Relaxed surfaces of Y2CaRh2Si2Ge (Cmcm)

Miller indices refer to the conventional cell with roughly a = 4.2 Å, b = 10.8 Å, c = 13.8 Å. A slab's termination, or an adsorbate's site, needn't be the most stable one. Unless it was free, the lattice is the bulk crystal's, which may come from another functional.

A (010) slab (4 Ca, 4 Ge, 8 Rh, 8 Si and 8 Y atoms), relaxed in r2SCAN:
32
Lattice="4.217 0 0 0 14.0133 0 0 0 24.1714" pbc="T T F"
Y 0 1.561 7.719
Y 0 5.446 7.719
Si 2.109 7.531 8.071
Ca 2.109 10.51 8.107
Si 2.109 13.489 8.071
Ge 2.109 3.503 8.484
Rh 0 8.006 9.074
Rh 0 13.014 9.074
Rh 2.109 1.059 9.871
Rh 2.109 5.948 9.871
Ge 0 10.51 10.251
Ca 0 3.503 10.604
Si 0 0.55 10.911
Si 0 6.457 10.911
Y 2.109 8.607 11.19
Y 2.109 12.413 11.19
Y 2.109 1.601 12.981
Y 2.109 5.406 12.981
Si 0 7.556 13.26
Si 0 13.464 13.26
Ca 0 10.51 13.567
Ge 0 3.503 13.921
Rh 2.109 8.066 14.301
Rh 2.109 12.954 14.301
Rh 0 0.999 15.098
Rh 0 6.008 15.098
Ge 2.109 10.51 15.687
Si 2.109 0.524 16.1
Ca 2.109 3.503 16.064
Si 2.109 6.482 16.1
Y 0 8.567 16.453
Y 0 12.453 16.453

A (001) slab (2 Ca, 2 Ge, 4 Rh, 4 Si and 4 Y atoms), relaxed in r2SCAN with the first 5 atoms held:
16
Lattice="4.217 0 0 2.1085 5.3132 0 0 0 27.4021" pbc="T T F"
Si 2.109 4.107 11.688
Rh 4.217 3.061 12.166
Y 2.109 0.877 12.745
Ge 4.217 1.728 14.657
Ca 2.109 3.824 14.657
Ca 4.217 1.485 7.491
Ge 2.109 3.556 7.825
Y 4.217 4.518 9.571
Rh 2.109 2.29 10.142
Si 4.217 1.266 10.547
Y 2.109 0.862 16.574
Rh 4.217 3.082 17.15
Si 2.109 4.125 17.631
Si 4.217 1.132 18.903
Rh 2.109 2.177 18.996
Y 4.217 4.254 19.7

A (041) slab (8 Ca, 8 Ge, 16 Rh, 16 Si and 16 Y atoms), relaxed in r2SCAN with the first 30 atoms held:
64
Lattice="4.217 0 0 2.1085 28.5258 0 0 0 28.0048" pbc="T T F"
Y 4.217 15.009 11.739
Ca 2.109 27.34 11.81
Rh 2.109 1.404 12.096
Si 2.109 24.371 12.085
Y 4.217 22.22 12.158
Rh 4.217 3.544 12.514
Si 2.109 9.103 12.525
Y 4.217 11.254 12.451
Ca 2.109 6.134 12.799
Y 4.217 18.465 12.87
Rh 4.217 25.035 13.023
Ge 2.109 20.501 13.35
Si 2.109 3.27 13.63
Si 2.109 16.436 13.589
Ge 4.217 27.731 13.869
Rh 2.109 23.196 14.196
Y 4.217 1.241 14.349
Ca 2.109 13.572 14.42
Si 2.109 10.603 14.695
Rh 4.217 16.161 14.706
Y 4.217 8.452 14.768
Rh 2.109 18.302 15.124
Si 4.217 23.86 15.135
Y 2.109 26.011 15.061
Ca 4.217 20.891 15.409
Y 4.217 4.697 15.48
Rh 4.217 11.267 15.633
Ge 2.109 6.733 15.96
Si 2.109 2.668 16.199
Si 4.217 18.028 16.24
Y 2.109 17.259 7.553
Ge 4.217 19.095 8.104
Si 4.217 15.395 8.514
Ca 4.217 12.508 9.069
Y 2.109 7.49 9.599
Si 4.217 9.598 9.561
Rh 2.109 15.117 9.579
Ca 2.109 19.918 9.926
Rh 4.217 17.276 9.962
Y 2.109 3.669 10.317
Rh 2.109 10.269 10.455
Ge 4.217 5.725 10.713
Si 4.217 1.671 11.03
Si 2.109 17.061 11.024
Ge 2.109 12.941 11.179
Rh 4.217 8.392 11.628
Ge 4.217 13.969 16.519
Rh 2.109 9.41 16.761
Y 2.109 16.038 16.913
Ca 4.217 28.4 17.028
Si 4.217 25.504 17.166
Rh 4.217 2.375 17.308
Y 2.109 23.421 17.533
Y 2.109 12.191 17.62
Rh 2.109 4.547 17.672
Si 4.217 10.056 17.675
Ca 4.217 7.151 18.123
Rh 2.109 26.191 18.115
Si 4.217 4.279 18.747
Ge 4.217 0.271 19.118
Rh 4.217 24.499 19.262
Y 2.109 2.311 19.523
Si 2.109 24.73 20.242
Y 4.217 27.014 20.21
